Relaxed structures from a DFT study of interstitial O in amorphous InGaZnO4 (cooled at 270 K/ps)

They can include metastable forms and reference structures, such as a clean host or a free molecule. Learned potentials proposed many of the starting structures, and made any amorphous part.

A periodic cell (Ga24In24O97Zn24), relaxed in r2SCAN:
169
Lattice="12.8664 0 0 0 12.8664 0 0 0 12.8664" pbc="T T T"
In 7.535 0.395 0.01
In 1.002 0.558 0.013
O 0.551 6.323 0.034
Zn 2.356 5.635 0.114
O 3.879 6.818 0.137
O 6.619 6.69 0.437
O 9.68 6.779 0.677
Zn 9.852 10.906 0.828
O 11.672 4.342 0.905
Ga 3.357 8.8 0.878
Zn 8.953 3.034 1.065
O 3.921 10.668 1.104
Zn 10.692 0.7 1.192
O 5.085 1.16 1.189
Zn 3.822 12.572 1.195
Zn 7.944 7.931 1.26
O 8.24 11.781 1.275
In 3.548 2.679 1.401
Ga 0.254 3.299 1.447
O 5.224 4.04 1.434
O 12.511 1.49 1.524
O 2.014 4.196 1.459
In 0.306 10.066 1.532
O 7.833 1.615 1.747
O 2.319 0.973 1.758
Ga 10.596 5.609 1.79
Zn 5.165 6.31 1.889
O 1.777 8.615 1.9
O 11.115 9.99 2.135
Zn 6.166 2.3 2.316
O 4.509 8.303 2.268
O 9.228 4.471 2.372
Zn 7.942 12.707 2.909
O 10.244 0.19 2.994
In 4.922 10.277 3.023
O 11.174 6.744 3.118
O 8.293 8.486 3.056
O 0.481 11.636 3.06
O 3.752 5.809 3.223
In 0.84 0.939 3.268
Ga 2.208 4.615 3.323
O 0.555 3.349 3.42
O 6.638 6.264 3.388
Zn 11.421 11.595 3.38
Ga 7.849 4.842 3.515
O 6.015 11.956 3.462
In 2.75 7.749 3.647
In 10.287 8.68 3.581
O 3.471 3.191 3.724
O 1.268 6.143 3.723
O 6.626 3.425 3.779
Zn 4.979 4.578 4.111
Ga 6.991 7.915 4.263
O 3.182 10.135 4.29
Ga 12.51 6.634 4.404
Zn 1.721 11.27 4.602
O 8.065 0.614 4.706
O 5.732 9.158 4.656
O 2.204 0.445 4.849
In 10.118 1.176 4.85
O 12.285 1.213 4.843
O 0.1 8.394 4.842
O 10.685 10.524 4.782
Zn 3.601 1.796 5.123
Ga 12.451 3.297 5.08
O 10.558 3.18 5.159
O 8.354 4.977 5.242
Zn 7.142 2.295 5.266
In 6.297 12.179 5.51
O 12.277 5.189 5.601
O 10.523 8.043 5.606
O 5.499 1.278 5.711
O 3.084 7.722 5.694
O 5.543 4.878 5.962
O 7.585 7.539 5.997
Ga 11.756 9.573 6.032
O 7.723 10.823 6.112
O 0.416 11.408 6.139
In 4.148 9.48 6.15
Zn 9.506 11.342 6.17
In 0.761 0.658 6.448
O 0.925 2.795 6.356
Zn 1.37 7.878 6.417
Ga 9.474 4.043 6.47
Ga 7.086 5.798 6.518
O 9.92 0.343 6.851
O 8.228 2.7 6.853
Ga 9.481 7.333 6.898
O 4.787 11.47 6.896
O 3.6 2.57 6.969
Ga 4.543 4.24 7.335
O 0.134 9.139 7.359
Ga 12.256 5.359 7.458
O 8.75 5.651 7.485
In 7.305 9.435 7.518
O 10.787 10.598 7.466
O 5.404 8.797 7.735
In 5.329 1.436 7.815
O 10.808 4.014 7.838
O 0.732 6.65 7.781
O 2.74 9.944 7.775
Ga 1.046 10.762 7.817
Ga 1.954 3.256 7.856
Ga 8.693 1.281 7.955
O 2.962 4.832 7.954
O 11.01 6.701 8.042
O 1.971 12.508 8.078
O 7.134 0.344 8.192
O 8.948 8.438 8.236
Zn 11.188 12.424 8.185
O 12.396 1.159 8.27
O 6.112 6.026 8.263
Ga 3.717 11.628 8.484
O 5.605 3.372 8.605
O 0.367 4.176 8.639
Ga 11.834 2.867 8.887
Ga 5.21 7.492 8.953
In 12.273 8.099 8.995
Zn 9.764 10.142 9.183
O 4.571 0.27 9.286
In 1.933 5.949 9.339
O 3.489 7.304 9.432
Zn 1.159 0.619 9.535
O 2.149 2.302 9.513
Ga 6.528 4.69 9.488
In 9.649 5.792 9.469
O 7.751 10.351 9.475
O 9.476 1.635 9.57
O 0.747 10.41 9.664
Zn 6.882 12.041 9.743
O 8.245 4.311 9.828
In 2.559 9.115 9.829
O 10.693 11.867 9.966
O 3.699 10.782 10.177
O 0.971 7.651 10.311
O 11.063 9.147 10.269
O 5.837 8.024 10.618
O 11.547 2.987 10.69
Zn 7.616 8.822 10.721
O 11.288 6.094 10.816
Zn 8.513 2.738 10.934
O 8.71 7.106 10.87
O 0.066 0.257 11.019
In 10.859 0.837 11.049
O 5.582 5.189 11.016
O 1.86 4.866 11.114
Ga 2.287 3.076 11.167
In 12.236 10.918 11.234
In 4.799 0.843 11.301
O 6.658 1.999 11.467
O 6.318 12.244 11.545
In 12.478 4.644 11.718
Ga 5.377 6.83 11.908
In 10.559 7.857 11.891
Zn 2.809 11.058 11.922
O 3.898 2.78 12.013
O 3.049 0.108 12.143
O 2.471 8.984 12.094
Ga 0.875 7.937 12.158
Zn 8.26 5.903 12.333
O 0.934 2.737 12.443
In 5.951 3.694 12.424
O 9.344 9.555 12.411
O 8.076 4.046 12.543
O 9.531 1.547 12.564
O 12.327 9.028 12.599
O 7.925 9.191 12.646
O 0.991 11.29 12.838
O 11.117 12.113 12.77

A periodic cell (Ga24In24O97Zn24), relaxed in HSE06:
169
Lattice="12.8664 0 0 0 12.8664 0 0 0 12.8664" pbc="T T T"
In 7.557 0.396 0.005
In 1.007 0.565 0.008
O 0.562 6.335 0.006
Zn 2.356 5.634 0.102
O 3.883 6.815 0.133
O 6.621 6.699 0.434
O 9.691 6.77 0.668
Zn 9.871 10.895 0.827
O 11.693 4.356 0.902
Ga 3.34 8.827 0.893
Zn 8.932 3.036 1.058
O 3.932 10.668 1.138
Zn 10.701 0.681 1.192
O 5.058 1.166 1.211
Zn 3.805 12.573 1.196
Zn 7.958 7.922 1.265
O 8.272 11.801 1.266
In 3.541 2.672 1.384
Ga 0.262 3.297 1.44
O 5.22 4.021 1.416
O 12.517 1.493 1.514
O 2.022 4.189 1.453
In 0.306 10.078 1.525
O 2.3 0.985 1.75
O 7.819 1.611 1.733
Ga 10.596 5.602 1.787
Zn 5.166 6.321 1.886
O 1.772 8.644 1.924
O 11.133 9.976 2.149
Zn 6.163 2.318 2.302
O 4.482 8.302 2.276
O 9.227 4.471 2.371
Zn 7.927 12.699 2.907
O 10.272 0.19 3.006
In 4.912 10.27 3.045
O 11.174 6.732 3.118
O 8.312 8.471 3.066
O 0.486 11.643 3.057
O 3.76 5.8 3.22
In 0.831 0.941 3.26
Ga 2.219 4.604 3.311
O 0.559 3.348 3.413
O 6.652 6.262 3.384
Zn 11.431 11.579 3.399
Ga 7.857 4.838 3.526
O 6.029 11.927 3.482
In 2.764 7.723 3.634
In 10.302 8.666 3.585
O 3.476 3.192 3.723
O 1.282 6.134 3.71
O 6.636 3.424 3.783
Zn 4.984 4.572 4.114
Ga 7.002 7.907 4.266
O 3.207 10.181 4.32
Ga 12.521 6.606 4.385
O 5.731 9.138 4.649
Zn 1.728 11.297 4.606
O 8.079 0.609 4.702
O 2.193 0.468 4.84
In 10.123 1.18 4.845
O 12.291 1.222 4.84
O 10.681 10.507 4.788
O 0.052 8.358 4.867
Zn 3.598 1.806 5.134
Ga 12.459 3.287 5.077
O 10.564 3.173 5.157
Zn 7.144 2.275 5.265
O 8.361 4.973 5.25
In 6.28 12.171 5.516
O 12.293 5.179 5.596
O 10.473 8.05 5.615
O 5.503 1.263 5.74
O 3.06 7.752 5.669
O 5.54 4.881 5.969
O 7.577 7.523 5.999
Ga 11.703 9.535 6.055
In 4.149 9.479 6.152
O 7.7 10.842 6.155
Zn 9.492 11.344 6.156
O 0.425 11.438 6.156
In 0.763 0.664 6.443
O 0.932 2.788 6.359
Zn 1.347 7.89 6.407
Ga 9.478 4.034 6.469
Ga 7.085 5.788 6.52
O 9.913 0.345 6.843
O 8.236 2.695 6.85
Ga 9.451 7.324 6.905
O 4.788 11.458 6.909
O 3.612 2.581 6.976
Ga 4.548 4.244 7.343
Ga 12.253 5.362 7.45
O 0.109 9.155 7.365
O 8.745 5.642 7.491
In 7.298 9.443 7.538
O 10.755 10.594 7.464
O 5.41 8.784 7.724
In 5.335 1.443 7.834
O 10.816 4.011 7.824
O 0.725 6.658 7.782
O 2.73 9.938 7.769
Ga 1.047 10.768 7.814
Ga 1.959 3.263 7.853
Ga 8.697 1.284 7.956
O 2.969 4.832 7.966
O 11.004 6.699 8.045
O 1.976 12.51 8.08
O 7.135 0.37 8.228
O 8.923 8.428 8.239
Zn 11.173 12.426 8.178
O 12.395 1.163 8.262
O 6.101 6.02 8.266
Ga 3.71 11.639 8.481
O 5.618 3.377 8.6
O 0.369 4.185 8.618
Ga 11.849 2.876 8.878
Ga 5.202 7.489 8.948
In 12.272 8.091 8.988
Zn 9.769 10.134 9.186
O 4.561 0.284 9.291
In 1.933 5.96 9.329
O 3.48 7.319 9.42
Zn 1.148 0.629 9.525
O 2.133 2.313 9.507
Ga 6.532 4.695 9.49
In 9.646 5.804 9.47
O 7.756 10.345 9.485
O 9.479 1.631 9.573
O 0.753 10.429 9.666
O 8.247 4.329 9.839
In 2.552 9.123 9.814
Zn 6.904 12.04 9.756
O 10.709 11.875 9.969
O 3.691 10.778 10.162
O 0.973 7.667 10.296
O 11.073 9.136 10.263
O 5.835 8.005 10.612
O 11.57 2.989 10.679
Zn 7.605 8.813 10.734
O 11.279 6.085 10.821
Zn 8.505 2.738 10.928
O 8.721 7.105 10.872
O 0.068 0.269 11.026
In 10.868 0.844 11.043
O 5.591 5.185 11.022
O 1.847 4.867 11.092
Ga 2.283 3.082 11.158
In 12.238 10.928 11.228
In 4.803 0.837 11.305
O 6.65 1.997 11.478
O 6.329 12.262 11.554
In 12.477 4.649 11.715
Ga 5.375 6.825 11.912
In 10.565 7.851 11.883
Zn 2.791 11.063 11.898
O 3.893 2.772 11.998
O 3.058 0.102 12.146
Ga 0.874 7.951 12.141
O 2.471 8.989 12.101
Zn 8.26 5.901 12.336
O 0.943 2.742 12.441
In 5.944 3.687 12.415
O 9.353 9.526 12.436
O 8.059 4.044 12.54
O 9.538 1.538 12.557
O 12.329 9.035 12.589
O 7.96 9.186 12.649
O 0.986 11.3 12.839
O 11.123 12.106 12.76

A periodic cell (Ga24In24O97Zn24, charge -1, net moment 1 μB), relaxed in r2SCAN:
169
Lattice="12.8664 0 0 0 12.8664 0 0 0 12.8664" pbc="T T T"
In 7.514 0.386 0.005
O 0.585 6.292 0.029
Zn 2.403 5.623 0.095
O 3.937 6.774 0.126
O 6.687 6.893 0.448
O 9.879 6.638 0.604
Zn 9.714 10.715 0.623
O 11.725 4.275 0.889
Ga 3.274 8.835 0.925
Zn 8.952 3.023 1.043
Zn 10.688 0.598 1.144
Zn 7.705 8.538 1.119
O 3.68 10.705 1.117
O 5.107 1.143 1.162
Zn 3.827 12.582 1.236
O 6.374 9.906 1.26
O 8.204 11.727 1.254
In 3.579 2.681 1.392
Ga 0.298 3.242 1.418
O 5.267 4.019 1.414
O 2.042 4.182 1.447
O 12.51 1.427 1.488
In 0.263 10.061 1.504
O 7.849 1.584 1.736
O 2.327 0.993 1.759
Ga 10.678 5.543 1.799
Zn 5.179 6.399 1.885
O 1.683 8.583 1.907
O 11.052 9.96 2.059
Zn 6.19 2.31 2.29
O 4.394 8.28 2.288
O 9.264 4.435 2.372
In 5.063 10.265 2.925
Zn 7.899 12.678 2.901
O 10.224 0.169 2.958
O 8.33 8.421 3.015
O 11.228 6.695 3.127
O 0.451 11.606 3.052
O 3.766 5.802 3.216
In 0.832 0.902 3.253
Ga 2.243 4.606 3.31
Zn 11.366 11.547 3.312
O 0.575 3.307 3.4
O 6.612 6.233 3.41
Ga 7.878 4.85 3.494
In 10.295 8.62 3.528
O 5.989 12.042 3.491
O 3.509 3.183 3.715
O 1.291 6.115 3.745
In 2.729 7.759 3.668
O 6.657 3.424 3.765
Zn 5.026 4.611 4.091
Ga 7.03 7.911 4.223
O 3.236 10.13 4.25
Ga 12.539 6.623 4.431
O 5.771 9.156 4.628
Zn 1.75 11.229 4.56
O 8.083 0.614 4.694
O 10.698 10.475 4.746
O 2.216 0.426 4.83
In 10.126 1.174 4.81
O 12.29 1.184 4.836
O 0.166 8.377 4.867
Zn 3.609 1.793 5.116
O 10.581 3.173 5.141
Ga 12.477 3.276 5.068
Zn 7.156 2.291 5.247
O 8.384 4.994 5.223
In 6.287 12.191 5.525
O 12.316 5.163 5.61
O 10.578 7.998 5.568
O 5.513 1.297 5.733
O 3.099 7.729 5.715
O 5.568 4.886 5.969
O 7.617 7.55 5.977
Ga 11.79 9.551 6.009
In 4.178 9.491 6.115
O 7.726 10.856 6.147
Zn 9.524 11.333 6.111
O 0.447 11.355 6.12
O 0.953 2.763 6.337
In 0.78 0.622 6.429
Ga 9.489 4.043 6.451
Ga 7.107 5.816 6.51
Zn 1.397 7.879 6.472
O 9.925 0.345 6.819
O 8.237 2.707 6.833
Ga 9.517 7.316 6.864
O 4.771 11.478 6.894
O 3.612 2.581 6.966
Ga 4.551 4.251 7.326
O 0.104 9.104 7.405
O 10.807 10.612 7.413
Ga 12.281 5.337 7.464
O 8.762 5.649 7.475
In 7.341 9.421 7.517
O 5.425 8.831 7.738
In 5.345 1.467 7.832
O 10.816 3.998 7.82
O 0.756 6.626 7.812
O 2.747 9.921 7.783
Ga 1.043 10.725 7.818
Ga 8.71 1.286 7.928
Ga 1.958 3.249 7.85
O 2.969 4.833 7.95
O 11.021 6.676 8.01
Zn 11.2 12.432 8.136
O 1.958 12.49 8.074
O 7.145 0.364 8.198
O 9.007 8.446 8.194
O 12.405 1.156 8.257
O 6.152 6.085 8.272
Ga 3.713 11.628 8.487
O 5.609 3.412 8.618
O 0.377 4.14 8.626
Ga 11.828 2.858 8.886
Ga 5.287 7.562 9.007
In 12.244 8.032 9.051
Zn 9.799 10.154 9.117
O 4.561 0.284 9.274
In 2.002 5.974 9.352
Zn 1.141 0.608 9.53
O 9.498 1.65 9.54
O 2.158 2.28 9.503
Ga 6.563 4.737 9.48
In 9.657 5.785 9.476
O 3.571 7.325 9.515
O 7.802 10.343 9.487
O 0.752 10.42 9.671
Zn 6.926 12.031 9.722
O 8.267 4.275 9.778
In 2.567 9.128 9.851
O 10.7 11.871 9.911
O 3.692 10.802 10.194
O 1.004 7.66 10.311
O 11.026 9.16 10.288
O 11.544 3.01 10.69
O 11.37 6.164 10.722
O 5.961 8.12 10.655
Zn 8.518 2.746 10.931
O 8.704 7.048 10.88
Zn 7.79 8.877 10.85
O 0.035 0.266 11.02
In 10.838 0.826 11.017
O 5.641 5.255 11.016
O 1.874 4.855 11.095
Ga 2.3 3.067 11.15
In 12.228 10.914 11.212
In 4.804 0.832 11.292
O 6.667 1.996 11.461
O 6.333 12.237 11.512
In 12.471 4.678 11.707
Ga 5.441 6.902 11.917
In 10.504 7.886 11.924
O 3.922 2.787 11.989
Zn 2.833 11.048 11.985
O 3.05 0.117 12.133
O 2.458 8.957 12.111
Ga 0.863 7.915 12.164
O 0.97 2.711 12.432
In 5.957 3.715 12.383
O 9.521 1.527 12.539
O 8.071 4.073 12.546
Zn 8.29 5.969 12.515
O 8.896 9.217 12.531
O 12.313 9.007 12.579
O 10.977 12.002 12.7
O 0.938 11.293 12.81
In 1.033 0.553 12.857

A periodic cell (Ga24In24O97Zn24, charge -1, net moment 1 μB), relaxed in HSE06:
169
Lattice="12.8664 0 0 0 12.8664 0 0 0 12.8664" pbc="T T T"
O 0.606 6.302 0.011
Zn 2.404 5.599 0.072
O 4 6.612 0.106
O 6.716 6.884 0.426
O 9.904 6.632 0.583
Zn 9.713 10.712 0.616
O 11.744 4.293 0.886
Zn 8.945 3.033 1.039
Ga 3.191 8.971 0.996
Zn 10.682 0.569 1.145
Zn 7.745 8.486 1.128
O 5.082 1.168 1.186
O 3.692 10.762 1.171
O 8.248 11.777 1.231
Zn 3.797 12.628 1.248
O 6.343 9.809 1.3
In 3.575 2.692 1.381
Ga 0.3 3.237 1.413
O 5.272 4.002 1.406
O 2.038 4.169 1.447
O 12.507 1.43 1.479
In 0.213 10.098 1.491
O 7.843 1.597 1.722
O 2.299 1.025 1.754
Ga 10.68 5.547 1.795
Zn 5.141 6.385 1.849
O 1.632 8.66 1.969
O 11.041 9.956 2.079
Zn 6.194 2.333 2.282
O 4.327 8.281 2.258
O 9.262 4.45 2.368
Zn 7.902 12.682 2.893
O 10.251 0.18 2.98
O 8.345 8.403 3.031
In 5.047 10.255 2.96
O 0.444 11.625 3.048
O 11.22 6.694 3.133
In 0.814 0.911 3.249
O 3.76 5.799 3.224
Ga 2.244 4.596 3.302
Zn 11.366 11.542 3.344
O 0.571 3.304 3.399
O 6.61 6.225 3.393
Ga 7.878 4.85 3.5
In 10.299 8.616 3.544
O 6.015 12.002 3.505
O 3.509 3.189 3.714
O 1.29 6.11 3.721
In 2.731 7.731 3.661
O 6.665 3.426 3.775
Zn 5.032 4.617 4.09
Ga 7.03 7.889 4.221
O 3.26 10.17 4.281
Ga 12.543 6.601 4.418
O 5.753 9.113 4.616
Zn 1.753 11.253 4.555
O 8.094 0.613 4.69
O 2.203 0.445 4.817
In 10.127 1.183 4.817
O 12.292 1.192 4.843
O 10.697 10.459 4.761
O 0.119 8.343 4.906
Zn 3.601 1.803 5.12
O 10.587 3.17 5.147
Ga 12.484 3.264 5.07
O 8.386 4.99 5.228
Zn 7.154 2.275 5.25
In 6.276 12.186 5.527
O 12.336 5.154 5.608
O 10.529 8.009 5.582
O 3.07 7.755 5.696
O 5.513 1.278 5.753
O 5.561 4.893 5.971
O 7.608 7.534 5.974
Ga 11.744 9.512 6.04
In 4.178 9.483 6.12
Zn 9.507 11.331 6.108
O 0.462 11.379 6.14
O 7.705 10.864 6.173
O 0.963 2.75 6.339
In 0.786 0.622 6.425
Ga 9.49 4.039 6.452
Ga 7.104 5.808 6.507
Zn 1.372 7.888 6.474
O 9.914 0.343 6.815
O 8.248 2.7 6.832
Ga 9.484 7.312 6.874
O 4.78 11.461 6.91
O 3.623 2.587 6.97
Ga 4.559 4.248 7.331
O 0.084 9.117 7.427
O 10.781 10.61 7.415
Ga 12.28 5.34 7.457
O 8.76 5.643 7.477
In 7.33 9.436 7.539
O 5.433 8.808 7.727
In 5.346 1.462 7.842
Ga 1.966 3.25 7.847
O 10.823 4 7.814
O 0.752 6.63 7.826
O 2.744 9.915 7.786
Ga 1.05 10.729 7.821
Ga 8.708 1.287 7.933
O 2.981 4.827 7.968
O 11.018 6.678 8.007
Zn 11.184 12.436 8.134
O 1.969 12.491 8.078
O 7.144 0.381 8.224
O 12.404 1.157 8.25
O 8.98 8.444 8.195
O 6.15 6.068 8.267
Ga 3.71 11.634 8.487
O 5.636 3.403 8.593
O 0.38 4.141 8.596
Ga 11.847 2.866 8.874
Ga 5.286 7.544 8.999
In 12.25 8.013 9.058
Zn 9.805 10.146 9.122
O 4.557 0.291 9.281
In 2.009 5.981 9.347
Zn 1.134 0.614 9.522
O 9.495 1.632 9.548
O 2.147 2.286 9.497
Ga 6.591 4.721 9.461
In 9.672 5.785 9.47
O 3.565 7.334 9.499
O 7.806 10.343 9.497
O 0.774 10.443 9.682
Zn 6.934 12.031 9.739
O 8.294 4.278 9.774
In 2.573 9.131 9.845
O 10.718 11.877 9.918
O 3.693 10.793 10.19
O 1.02 7.682 10.31
O 11.043 9.153 10.282
O 5.965 8.089 10.643
O 11.562 3.017 10.676
O 11.383 6.165 10.712
Zn 8.518 2.746 10.929
O 8.734 7.045 10.867
Zn 7.787 8.859 10.851
O 0.036 0.278 11.026
In 10.85 0.832 11.011
O 5.686 5.23 10.995
Ga 2.292 3.067 11.143
O 1.839 4.846 11.065
In 12.236 10.923 11.202
In 4.807 0.843 11.297
O 6.66 2.004 11.474
O 6.334 12.265 11.525
In 12.471 4.686 11.704
Ga 5.462 6.869 11.907
In 10.511 7.889 11.913
O 3.915 2.795 11.976
Zn 2.826 11.071 11.956
O 3.053 0.13 12.134
O 2.483 8.94 12.149
Ga 0.872 7.927 12.162
O 0.974 2.71 12.43
In 5.955 3.72 12.38
O 9.539 1.515 12.531
O 8.071 4.066 12.536
Zn 8.309 5.96 12.498
O 8.903 9.203 12.533
O 12.319 9.014 12.571
O 11.007 11.98 12.701
O 0.951 11.299 12.808
In 7.535 0.403 12.864
In 1.03 0.562 12.856

A periodic cell (Ga24In24O97Zn24, charge -2), relaxed in r2SCAN:
169
Lattice="12.8664 0 0 0 12.8664 0 0 0 12.8664" pbc="T T T"
O 0.622 6.26 0.033
Zn 2.41 5.559 0.12
O 3.947 6.782 0.134
O 6.727 6.821 0.456
Zn 9.676 10.728 0.648
O 11.536 4.239 0.652
O 9.774 6.648 0.726
Ga 3.341 8.833 0.92
Zn 8.957 2.999 1.022
Zn 10.707 0.626 1.132
O 5.03 1.159 1.133
Zn 8.185 8.021 1.149
O 3.937 10.66 1.164
O 8.125 11.701 1.206
Zn 3.788 12.548 1.162
In 3.463 2.665 1.31
O 5.168 4.032 1.349
O 12.478 1.557 1.528
O 1.885 4.138 1.473
In 0.239 10.042 1.525
O 2.303 0.921 1.71
O 7.773 1.595 1.706
Ga 12.788 3.457 1.846
Zn 5.187 6.358 1.876
O 1.749 8.602 1.913
Ga 10.693 5.464 1.954
O 11.027 10.066 2.07
Zn 6.107 2.322 2.257
O 9.102 4.47 2.288
O 4.481 8.292 2.296
O 10.122 0.179 2.904
Zn 7.942 12.694 2.856
O 8.255 8.529 3.014
O 0.502 11.566 3.023
O 11.801 4.414 3.138
O 11.171 6.96 3.054
In 4.915 10.27 3.065
In 0.861 0.89 3.245
O 3.751 5.789 3.193
Ga 2.261 4.539 3.316
O 6.607 6.245 3.414
Zn 11.435 11.694 3.374
Ga 7.828 4.821 3.505
O 6.024 11.939 3.489
O 0.891 3.052 3.624
In 10.247 8.775 3.571
O 3.61 3.154 3.653
In 2.72 7.709 3.669
O 6.612 3.403 3.752
O 1.294 6.06 3.8
Zn 5.008 4.594 4.094
Ga 6.996 7.912 4.237
Ga 12.484 6.644 4.307
O 3.174 10.097 4.314
Zn 1.694 11.217 4.598
O 8.055 0.606 4.69
O 12.183 0.744 4.721
O 5.728 9.134 4.677
In 10.115 1.134 4.814
O 10.715 10.564 4.754
O 2.198 0.393 4.866
Ga 12.37 3.613 4.852
O 0.152 8.38 4.856
Zn 3.591 1.762 5.042
Zn 7.136 2.282 5.237
O 8.372 4.936 5.228
O 10.623 3.064 5.324
In 6.301 12.18 5.537
O 10.51 8.123 5.612
O 5.488 1.269 5.703
O 12.215 5.331 5.665
O 3.082 7.69 5.721
O 5.566 4.915 5.954
O 7.611 7.546 5.972
Ga 11.807 9.599 6.015
O 7.72 10.81 6.127
O 0.408 11.301 6.137
Zn 9.51 11.318 6.13
In 4.145 9.446 6.17
O 0.742 2.786 6.328
In 0.651 0.641 6.368
Zn 1.345 7.845 6.429
Ga 9.475 4.02 6.497
Ga 7.125 5.813 6.506
O 9.862 0.318 6.843
O 3.576 2.615 6.856
O 8.186 2.7 6.858
Ga 9.538 7.341 6.913
O 4.747 11.453 6.881
Ga 4.518 4.262 7.278
O 0.096 9.095 7.411
O 10.785 10.593 7.438
Ga 12.269 5.395 7.507
O 8.783 5.661 7.466
In 7.332 9.423 7.541
Ga 1.901 3.265 7.713
In 5.264 1.464 7.792
O 0.764 6.656 7.849
O 5.421 8.825 7.781
O 2.727 9.897 7.793
Ga 1.024 10.713 7.839
Ga 8.625 1.244 7.921
O 10.773 4.052 7.912
O 2.921 4.855 7.851
O 7.051 0.305 8.12
O 11.024 6.727 8.073
O 1.909 12.46 8.061
O 12.359 1.122 8.233
Zn 11.149 12.412 8.15
O 6.171 6.072 8.268
O 8.96 8.427 8.251
Ga 3.673 11.632 8.462
O 5.548 3.409 8.586
O 0.372 4.174 8.632
Ga 11.874 2.853 8.817
Ga 5.327 7.538 9.036
In 12.289 8.074 9.092
Zn 9.802 10.114 9.149
O 4.479 0.304 9.244
O 2.159 2.28 9.341
In 2.026 5.958 9.342
Zn 1.118 0.63 9.499
Ga 6.55 4.701 9.455
In 9.725 5.676 9.484
O 3.609 7.297 9.531
O 7.806 10.329 9.518
O 9.306 1.474 9.595
O 8.252 4.226 9.733
O 0.736 10.354 9.698
Zn 6.947 12.029 9.705
In 2.595 9.091 9.841
O 10.692 11.825 9.923
O 3.668 10.803 10.17
O 1.044 7.643 10.342
O 11.016 9.118 10.347
O 11.477 2.91 10.595
O 6.01 8.083 10.683
O 11.408 6.057 10.772
Zn 8.471 2.696 10.904
O 8.763 6.968 10.89
Zn 7.855 8.818 10.864
O 0.027 0.217 10.986
In 10.813 0.809 10.992
Ga 2.354 3.051 10.993
O 5.645 5.227 11.003
O 2.001 4.858 11.073
In 12.209 10.904 11.244
In 4.788 0.766 11.272
O 6.63 1.94 11.422
O 6.325 12.189 11.488
In 12.537 4.506 11.703
O 3.929 2.732 11.904
Ga 5.471 6.856 11.933
Zn 2.663 11.065 11.869
In 10.566 7.773 11.96
O 3.022 0.076 12.109
O 2.481 9 12.13
O 1.012 2.682 12.183
Ga 0.911 7.885 12.197
In 5.911 3.649 12.352
Zn 8.338 5.826 12.446
O 9.509 1.506 12.542
O 8.027 3.98 12.489
O 12.341 8.962 12.616
O 8.921 9.149 12.571
O 10.957 12.014 12.691
In 7.519 0.379 12.837
In 0.98 0.656 12.831
O 0.908 11.328 12.845
